Relaxed surfaces of HgCd7Te8 (F-43m)

Miller indices refer to the conventional cell with roughly a = 13.3 Å. A slab's termination, or an adsorbate's site, needn't be the most stable one. Unless it was free, the lattice is the bulk crystal's, which may come from another functional.

A (110) slab (21 Cd, 3 Hg and 24 Te atoms), relaxed in r2SCAN+rVV10 with the first 16 atoms held:
48
Lattice="9.1139 0 0 0 12.889 0 0 0 25.7762" pbc="T T F"
Cd 2.28 3.222 11.749
Cd 6.834 3.222 11.749
Te 4.557 8.058 11.747
Te 0 1.614 11.755
Te 4.557 1.611 11.751
Te 0 8.055 11.75
Cd 2.277 9.667 11.753
Cd 6.837 9.667 11.753
Cd 4.557 0 14.029
Te 2.275 4.831 14.029
Te 6.839 4.831 14.029
Cd 0 6.447 14.029
Hg 4.557 6.444 14.029
Te 2.279 11.278 14.029
Te 6.835 11.278 14.029
Cd 0 12.886 14.029
Te 0 1.494 6.817
Te 4.557 1.458 6.867
Te 0 7.92 6.863
Te 4.557 7.922 6.868
Cd 2.286 2.796 7.676
Cd 6.828 2.796 7.676
Cd 2.277 9.244 7.691
Cd 6.837 9.244 7.691
Cd 4.557 0.102 9.324
Hg 0 0.189 9.278
Cd 0 6.567 9.313
Cd 4.557 6.561 9.315
Te 2.276 4.887 9.477
Te 6.837 4.887 9.477
Te 2.266 11.341 9.485
Te 6.848 11.341 9.485
Te 0 1.681 16.285
Te 4.557 1.674 16.297
Te 0 8.114 16.302
Te 4.557 8.123 16.307
Cd 2.281 3.348 16.471
Cd 6.833 3.348 16.471
Cd 2.275 9.789 16.461
Cd 6.839 9.789 16.461
Cd 0 6.016 18.099
Cd 4.557 6.02 18.094
Hg 0 12.459 18.072
Cd 4.557 12.469 18.089
Te 2.281 4.699 18.921
Te 6.833 4.699 18.921
Te 2.28 11.145 18.915
Te 6.834 11.145 18.915

A (100) slab (14 Cd, 2 Hg and 16 Te atoms), relaxed in r2SCAN+rVV10:
32
Lattice="9.1139 0 0 0 9.1139 0 0 0 27.269" pbc="T T F"
Cd 6.823 2.29 8.523
Cd 2.291 6.824 8.523
Te 0.342 2.286 8.604
Te 4.188 2.271 8.581
Te 4.926 6.843 8.581
Te 8.772 6.828 8.604
Cd 0 0 10.296
Cd 4.557 0 10.291
Cd 0 4.557 10.317
Hg 4.557 4.557 10.283
Te 6.832 0.083 11.971
Te 6.834 4.498 11.992
Te 2.28 4.616 11.992
Te 2.282 9.031 11.971
Cd 2.276 2.258 13.523
Cd 6.838 6.856 13.523
Cd 6.815 2.281 13.746
Cd 2.299 6.833 13.746
Te 0.059 2.277 15.277
Te 4.474 2.275 15.298
Te 4.64 6.839 15.298
Te 9.055 6.837 15.277
Hg 0 0 16.986
Cd 4.557 0 16.978
Cd 0 4.557 16.952
Cd 4.557 4.557 16.973
Te 6.828 0.369 18.688
Cd 2.267 2.266 18.746
Te 6.842 4.215 18.665
Te 2.271 4.899 18.665
Cd 6.847 6.848 18.746
Te 2.286 8.744 18.688

A (210) slab (28 Cd, 4 Hg and 32 Te atoms), relaxed in r2SCAN+rVV10 with the first 20 atoms held:
64
Lattice="12.889 0 0 -6.4445 14.4103 0 0 0 25.9076" pbc="T T F"
Te -1.611 5.044 11.513
Te 4.831 5.042 11.509
Te -4.831 12.245 11.514
Te 1.611 12.249 11.513
Cd 3.222 2.881 12.236
Cd 9.667 2.883 12.231
Cd 0.003 10.087 12.233
Cd 6.442 10.087 12.233
Te 4.834 0.72 12.953
Te 11.275 0.722 12.958
Te 1.611 7.925 12.954
Te 8.058 7.929 12.953
Cd 0 5.764 13.674
Hg 6.444 5.764 13.674
Cd -3.222 12.972 13.676
Cd 3.222 12.967 13.673
Te 1.611 3.603 14.395
Te 8.058 3.599 14.396
Te -1.614 10.807 14.391
Te 4.834 10.808 14.395
Te 7.755 11.322 6.921
Te 4.392 4.191 7.034
Cd 7.277 9 8.143
Cd 3.984 1.812 8.207
Te 1.89 6.356 8.28
Te 8.354 6.48 8.311
Te 5.052 13.576 8.261
Te -1.335 13.723 8.309
Cd 9.592 0.868 9.028
Cd 6.195 4.851 8.973
Hg -0.01 8.099 9.032
Cd -3.474 12.027 8.953
Cd 0.54 4.494 9.819
Cd 3.749 11.684 9.806
Te 1.694 2.01 9.989
Te 4.963 9.229 9.953
Te 7.779 2.462 10.142
Te -1.884 9.671 10.146
Cd 6.347 0.01 10.681
Cd 3.182 7.172 10.723
Cd 9.585 7.223 10.678
Hg 6.34 14.318 10.71
Cd -0.087 1.503 15.232
Cd 6.359 1.473 15.205
Cd -3.311 8.683 15.206
Cd 3.138 8.702 15.223
Te 4.601 6.292 15.779
Te -5.057 13.504 15.767
Te -1.602 6.51 15.891
Te 1.617 13.709 15.886
Cd 10.172 3.972 16.162
Hg 0.509 11.142 16.165
Cd 2.965 4.096 16.949
Cd 6.194 11.309 16.948
Cd 3.204 0.565 17.003
Cd 6.418 7.774 16.999
Te 11.506 2.125 17.629
Te 5.107 2.27 17.602
Te 1.855 9.326 17.638
Te 8.327 9.471 17.604
Cd 3.826 14.043 17.65
Cd 0.609 6.839 17.652
Te 1.527 4.794 19.113
Te 4.743 11.994 19.106

A (210) slab (28 Cd, 4 Hg and 32 Te atoms), relaxed in r2SCAN+rVV10 with the first 36 atoms held:
64
Lattice="12.889 0 0 -6.4445 14.4103 0 0 0 28.7951" pbc="T T F"
Hg 0 2.882 11.516
Cd 6.444 2.882 11.516
Cd -3.222 10.085 11.514
Cd 3.222 10.09 11.517
Te 1.614 0.717 12.237
Te 8.055 0.721 12.236
Te -1.611 7.926 12.237
Te 4.831 7.924 12.232
Cd 3.222 5.763 12.959
Cd 9.667 5.765 12.954
Cd 0.003 12.969 12.957
Cd 6.442 12.969 12.957
Te 4.834 3.602 13.677
Te 11.275 3.604 13.681
Te -4.831 10.811 13.676
Te 1.611 10.807 13.677
Cd 3.222 1.443 14.399
Cd 9.667 1.439 14.396
Cd 0 8.646 14.398
Hg 6.444 8.646 14.398
Te 1.611 6.485 15.118
Te 8.058 6.481 15.119
Te -1.614 13.689 15.114
Te 4.834 13.69 15.119
Cd 0.003 4.323 15.839
Cd 6.442 4.323 15.839
Cd -3.222 11.527 15.841
Cd 3.222 11.529 15.836
Te 1.611 2.161 16.559
Te 8.058 2.165 16.558
Te -1.611 9.367 16.559
Te 4.831 9.368 16.563
Cd 0 0 17.28
Hg 6.444 0 17.28
Cd -3.222 7.208 17.281
Cd 3.222 7.203 17.278
Te 5.317 6.384 7.75
Cd 3.573 8.169 8.57
Te 5.138 1.971 9.143
Cd 3.98 4.426 9.131
Te 1.531 9.755 9.226
Te 7.807 9.715 9.473
Cd 6.864 7.228 10.173
Cd 0.472 7.562 10.492
Te 5.461 11.738 10.48
Cd 3.75 0.079 10.552
Te 1.623 5.019 10.587
Te 8.272 4.898 10.706
Te -1.397 12.096 10.71
Hg 3.546 13.56 11.064
Te 4.605 4.772 17.984
Te -1.438 5.204 18.098
Te -4.584 12.445 18.112
Cd 10.246 2.766 18.208
Te 1.611 12.257 18.204
Cd 0.447 9.716 18.312
Cd 6.75 10.238 18.609
Cd 6.489 6.41 18.834
Te 1.504 7.533 19.589
Te 8.336 8.099 19.638
Te 11.584 0.901 19.68
Cd 3.928 12.904 19.671
Cd 3.414 9.223 20.312
Te 5.259 10.929 21.069

A (110) slab (35 Cd, 5 Hg and 40 Te atoms), relaxed in r2SCAN+rVV10 with the first 32 atoms held:
80
Lattice="9.1139 0 0 0 12.889 0 0 0 34.8901" pbc="T T F"
Cd 4.557 0 14.029
Te 2.275 4.831 14.029
Te 6.839 4.831 14.029
Cd 0 6.447 14.029
Hg 4.557 6.444 14.029
Te 2.279 11.278 14.029
Te 6.835 11.278 14.029
Cd 0 12.886 14.029
Te 0 1.614 16.304
Te 4.557 1.611 16.307
Cd 2.28 3.222 16.31
Cd 6.834 3.222 16.31
Te 0 8.055 16.308
Te 4.557 8.058 16.312
Cd 2.277 9.667 16.306
Cd 6.837 9.667 16.306
Hg 0 0 18.586
Cd 4.557 0.003 18.586
Te 2.278 4.834 18.586
Te 6.836 4.834 18.586
Cd 0 6.444 18.586
Cd 4.557 6.442 18.586
Te 2.282 11.275 18.586
Te 6.832 11.275 18.586
Te 0 1.614 20.868
Te 4.557 1.611 20.865
Cd 2.28 3.222 20.863
Cd 6.834 3.222 20.863
Te 0 8.055 20.864
Te 4.557 8.058 20.861
Cd 2.277 9.667 20.867
Cd 6.837 9.667 20.867
Te 0 1.463 6.744
Te 4.557 1.418 6.792
Te 0 7.875 6.789
Te 4.557 7.885 6.793
Cd 2.288 2.745 7.632
Cd 6.826 2.745 7.632
Cd 2.274 9.19 7.642
Cd 6.84 9.19 7.642
Cd 4.557 0.034 9.226
Hg 0 0.129 9.183
Cd 0 6.498 9.221
Cd 4.557 6.5 9.222
Te 2.279 4.834 9.434
Te 6.835 4.834 9.434
Te 2.263 11.289 9.434
Te 6.851 11.289 9.434
Te 4.557 8.008 11.65
Te 4.557 1.548 11.654
Te 0 1.562 11.664
Cd 2.285 3.205 11.741
Cd 6.829 3.205 11.741
Te 0 7.996 11.657
Cd 2.273 9.656 11.737
Cd 6.841 9.656 11.737
Hg 4.557 6.407 23.142
Cd 0 12.866 23.149
Te 2.265 4.766 23.241
Te 6.849 4.766 23.241
Cd 0 6.44 23.157
Te 2.279 11.22 23.237
Te 6.835 11.22 23.237
Cd 4.557 12.871 23.15
Te 0 1.624 25.443
Te 4.557 1.618 25.454
Te 0 8.063 25.466
Te 4.557 8.065 25.452
Cd 2.281 3.278 25.688
Cd 6.833 3.278 25.688
Cd 2.279 9.724 25.671
Cd 6.835 9.724 25.671
Hg 0 12.409 27.233
Cd 4.557 12.415 27.25
Cd 0 5.964 27.261
Cd 4.557 5.974 27.253
Te 2.282 4.664 28.112
Te 6.832 4.664 28.112
Te 2.28 11.105 28.103
Te 6.834 11.105 28.103
